Relaxed crystal structures

YTi2Fe9 (R-3m), relaxed in r2SCAN:
{"group": "R-3m", "cell": {"a": 4.941, "c": 23.7}, "sites": [["Y", "3a", 0, 0, 0], ["Ti", "6c", 0, 0, 0.1448], ["Fe", "3b", 0, 0, 0.5], ["Fe", "6c", 0, 0, 0.3331], ["Fe", "18h", 0.1653, 0.8347, 0.2475]]}

YTi2Fe9 (P4/mbm), relaxed in r2SCAN:
{"group": "P4/mbm", "cell": {"a": 8.245, "c": 4.95}, "sites": [["Y", "2a", 0, 0, 0], ["Ti", "4g", 0.6206, 0.1206, 0], ["Fe", "2c", 0, 0.5, 0.5], ["Fe", "8j", 0.066, 0.2091, 0.5], ["Fe", "8k", 0.1771, 0.6771, 0.2436]]}
